Relaxed crystal structures

AgBr (Fm-3m), relaxed in rev-vdW-DF2:
{"group": "Fm-3m", "cell": {"a": 5.764}, "sites": [["Ag", "4a", 0, 0, 0], ["Br", "4b", 0.5, 0.5, 0.5]]}

Cs2AgAuBr6 (I4/mmm), relaxed in rev-vdW-DF2:
{"group": "I4/mmm", "cell": {"a": 7.634, "c": 11.466}, "sites": [["Cs", "4d", 0, 0.5, 0.25], ["Au", "2a", 0, 0, 0], ["Ag", "2b", 0, 0, 0.5], ["Br", "8h", 0.2325, 0.2325, 0], ["Br", "4e", 0, 0, 0.2797]]}

AgAuBr4 (I4/mcm), relaxed in rev-vdW-DF2:
{"group": "I4/mcm", "cell": {"a": 7.11, "c": 12.949}, "sites": [["Ag", "4a", 0, 0, 0.25], ["Au", "4d", 0, 0.5, 0], ["Br", "16l", 0.1788, 0.6788, 0.1328]]}

AgAuBr4 (C2/c), relaxed in rev-vdW-DF2:
{"group": "C2/c", "cell": {"a": 15.917, "b": 4.225, "c": 13.669, "beta": 132.82}, "sites": [["Au", "4a", 0, 0, 0], ["Ag", "4e", 0, 0.5181, 0.25], ["Br", "8f", 0.8668, -0.056, 0.0357], ["Br", "8f", 0.1328, 0.3232, 0.206]]}

Ag2PtBr6 (R-3), relaxed in rev-vdW-DF2:
{"group": "R-3", "cell": {"a": 6.904, "c": 17.218}, "sites": [["Pt", "3a", 0, 0, 0], ["Ag", "6c", 0, 0, 0.3044], ["Br", "18f", 0.2794, -0.0311, 0.0842]]}

AgCuBr4 (C2/c), relaxed in rev-vdW-DF2:
{"group": "C2/c", "cell": {"a": 15.276, "b": 4.028, "c": 13.208, "beta": 130.85}, "sites": [["Cu", "4a", 0, 0, 0], ["Ag", "4e", 0, 0.4779, 0.25], ["Br", "8f", 0.8691, -0.0397, 0.0438], ["Br", "8f", 0.1268, 0.369, 0.1844]]}

LiAgBr4 (C2/c), relaxed in rev-vdW-DF2:
{"group": "C2/c", "cell": {"a": 16.337, "b": 4.02, "c": 13.156, "beta": 133.28}, "sites": [["Ag", "4a", 0, 0, 0], ["Li", "4e", 0, 0.4423, 0.25], ["Br", "8f", 0.8786, -0.0526, 0.0525], ["Br", "8f", 0.1346, 0.362, 0.2097]]}

Ag2PdBr6 (R-3), relaxed in rev-vdW-DF2:
{"group": "R-3", "cell": {"a": 6.88, "c": 16.995}, "sites": [["Pd", "3a", 0, 0, 0], ["Ag", "6c", 0, 0, 0.3071], ["Br", "18f", 0.2822, -0.03, 0.0857]]}

Cs2AgBiBr6 (Fm-3m), relaxed in rev-vdW-DF2:
{"group": "Fm-3m", "cell": {"a": 11.291}, "sites": [["Cs", "8c", 0.25, 0.25, 0.25], ["Bi", "4a", 0, 0, 0], ["Ag", "4b", 0.5, 0.5, 0.5], ["Br", "24e", 0.2532, 0, 0]]}

AgAuBr4 (C2/c), relaxed in rev-vdW-DF2:
{"group": "C2/c", "cell": {"a": 12.946, "b": 4.114, "c": 12.293, "beta": 88.27}, "sites": [["Au", "4c", 0.25, 0.25, 0], ["Ag", "4e", 0, 0.7064, 0.25], ["Br", "8f", 0.0775, 0.259, 0.0968], ["Br", "8f", 0.3304, 0.5143, 0.1576]]}

AgAuBr4 (P2/c), relaxed in rev-vdW-DF2:
{"group": "P2/c", "cell": {"a": 6.468, "b": 4.139, "c": 13.726, "beta": 107.86}, "sites": [["Au", "2a", 0, 0, 0], ["Ag", "2e", 0, 0.5131, 0.25], ["Br", "4g", 0.7588, -0.037, 0.1096], ["Br", "4g", 0.264, 0.327, 0.1329]]}
